Relaxed structures: F-43m ZnSe(110) on I-42d AgAlS2(101)

3 cells of ZnSe(110) on 2 of AgAlS2(101), with [001] along [010]; the film is strained by +1.1% and −1.8% in the plane and +0.0% along its normal. The learned potential PET-MAD placed the film on the substrate, for up to three pairs of terminations. DFT then relaxed up to 6 Å on each side of the interface, with the rest of the substrate held and the rest of the film rigid, and the same atoms of each slab alone.

The interface (16 Ag, 16 Al, 32 S, 30 Se and 30 Zn atoms), relaxed in r2SCAN+rVV10:
124
Lattice="5.7075 0 0 0 11.7561 0 0 0 51.84" pbc="T T F"
S 4.214 0.353 6.538
S 1.361 6.231 6.538
S 4.085 3.973 7.339
S 1.231 9.851 7.339
Al 3.216 1.971 7.554
Al 0.363 7.849 7.554
Al 2.831 5.673 8.089
Al 5.684 11.551 8.089
S 1.316 1.601 8.61
S 4.169 7.479 8.61
Ag 5.572 3.585 9.349
Ag 2.718 9.463 9.349
S 1.691 5.254 10.018
S 4.545 11.132 10.018
Ag 2.859 1.194 10.598
Ag 0.005 7.072 10.598
S 4.281 3.135 11.487
S 1.427 9.013 11.487
Al 2.854 4.829 11.891
Al 0 10.707 11.891
S 1.175 0.767 12.514
S 4.029 6.645 12.514
Al 0 2.583 13.138
Al 2.854 8.461 13.138
S 1.427 4.276 13.542
S 4.281 10.154 13.542
Ag 2.854 0.336 14.386
Ag 0 6.214 14.386
S 4.532 2.152 15.009
S 1.679 8.03 15.009
Ag 2.854 3.968 15.633
Ag 0 9.846 15.633
S 1.427 0.028 16.477
S 4.281 5.906 16.477
Al 0 1.722 16.881
Al 2.854 7.6 16.881
S 1.175 3.538 17.504
S 4.029 9.416 17.504
Al 0 5.353 18.128
Al 2.854 11.232 18.128
S 4.281 1.169 18.532
S 1.427 7.047 18.532
Ag 2.854 3.107 19.375
Ag 0 8.985 19.375
S 4.532 4.923 19.999
S 1.679 10.801 19.999
Ag 5.673 0.843 20.662
Ag 2.757 6.654 20.675
S 4.168 8.636 21.393
S 1.554 2.716 21.527
Al 0.103 4.435 21.777
Al 2.798 10.343 21.899
S 1.001 6.36 22.509
S 4.133 0.272 22.604
Al 3.041 2.144 23.192
Al 5.435 8.142 23.172
S 4.481 3.848 23.457
S 1.199 9.872 23.461
Ag 2.929 5.701 23.824
Ag 0.357 0.211 24.639
S 4.064 7.615 24.894
Ag 0.668 3.385 25.002
S 2.504 1.857 25.325
Ag 2.03 8.801 25.618
Zn 3.946 2.639 27.089
Se 5.489 4.591 27.134
Zn 4.499 6.757 27.077
Se 5.487 0.734 27.154
Se 0.229 8.664 27.416
Zn 4.482 10.483 27.779
Se 2.86 6.56 29.046
Zn 1.254 0.772 29.113
Zn 1.246 4.665 29.082
Se 2.689 2.704 29.172
Se 2.717 10.547 29.329
Zn 1.462 8.472 29.448
Zn 4.139 6.542 31.144
Se 5.627 0.755 31.18
Zn 4.149 2.703 31.154
Se 5.638 4.639 31.167
Se 5.579 8.528 31.258
Zn 4.223 10.556 31.252
Zn 1.322 0.718 33.185
Se 2.766 2.678 33.185
Zn 1.322 4.637 33.185
Se 2.766 6.596 33.185
Zn 1.322 8.556 33.185
Se 2.766 10.515 33.185
Se 5.62 0.718 35.181
Zn 4.176 2.678 35.181
Se 5.62 4.637 35.181
Zn 4.176 6.596 35.181
Se 5.62 8.556 35.181
Zn 4.176 10.515 35.181
Zn 1.322 0.718 37.177
Se 2.766 2.678 37.176
Zn 1.322 4.637 37.177
Se 2.766 6.596 37.176
Zn 1.322 8.556 37.177
Se 2.766 10.515 37.176
Se 5.62 0.718 39.172
Zn 4.176 2.678 39.173
Se 5.62 4.637 39.172
Zn 4.176 6.596 39.173
Se 5.62 8.556 39.172
Zn 4.176 10.515 39.173
Zn 1.333 0.724 41.14
Zn 1.333 4.643 41.14
Zn 1.333 8.561 41.14
Se 2.783 2.683 41.184
Se 2.783 6.601 41.184
Se 2.783 10.52 41.184
Se 5.612 0.727 43.134
Se 5.612 4.645 43.134
Se 5.612 8.564 43.134
Zn 4.159 2.687 43.244
Zn 4.159 6.605 43.244
Zn 4.159 10.524 43.244
Zn 1.732 0.727 44.663
Zn 1.732 4.646 44.663
Zn 1.732 8.564 44.663
Se 2.886 2.686 45.311
Se 2.886 6.605 45.311
Se 2.886 10.523 45.311

The strained slab of F-43m ZnSe(110) alone (30 Se and 30 Zn atoms), relaxed in r2SCAN+rVV10:
60
Lattice="5.7075 0 0 0 11.7561 0 0 0 32" pbc="T T F"
Se 0.037 0.713 6.867
Se 0.038 4.631 6.867
Se 0.038 8.549 6.867
Zn 4.593 2.672 7.515
Zn 4.593 6.591 7.515
Zn 4.593 10.509 7.515
Zn 1.311 0.713 8.934
Zn 1.312 4.632 8.934
Zn 1.312 8.549 8.934
Se 2.764 2.671 9.045
Se 2.764 6.59 9.045
Se 2.764 10.509 9.045
Se 5.643 0.708 10.995
Zn 4.193 2.668 11.039
Se 5.643 4.628 10.995
Zn 4.192 6.587 11.039
Se 5.644 8.546 10.995
Zn 4.193 10.506 11.039
Zn 1.325 0.704 13.007
Se 2.769 2.663 13.007
Zn 1.325 4.622 13.007
Se 2.769 6.582 13.007
Zn 1.325 8.541 13.007
Se 2.769 10.5 13.007
Se 5.623 0.703 15.003
Zn 4.179 2.663 15.003
Se 5.623 4.622 15.003
Zn 4.179 6.582 15.003
Se 5.623 8.541 15.003
Zn 4.179 10.5 15.003
Zn 1.325 0.704 16.999
Se 2.769 2.663 16.999
Zn 1.325 4.622 16.999
Se 2.769 6.582 16.999
Zn 1.325 8.541 16.999
Se 2.769 10.5 16.999
Se 5.623 0.703 18.995
Zn 4.179 2.663 18.995
Se 5.623 4.622 18.995
Zn 4.179 6.582 18.995
Se 5.623 8.541 18.995
Zn 4.179 10.5 18.995
Zn 1.336 0.709 20.962
Se 2.787 2.668 21.007
Zn 1.336 4.628 20.962
Se 2.787 6.587 21.007
Zn 1.336 8.546 20.962
Se 2.787 10.505 21.007
Se 5.615 0.712 22.956
Se 5.615 4.631 22.956
Se 5.615 8.549 22.956
Zn 4.162 2.672 23.067
Zn 4.162 6.591 23.067
Zn 4.162 10.509 23.067
Zn 1.736 0.712 24.486
Zn 1.736 4.631 24.486
Zn 1.736 8.55 24.486
Se 2.889 2.671 25.133
Se 2.889 6.59 25.133
Se 2.889 10.508 25.133
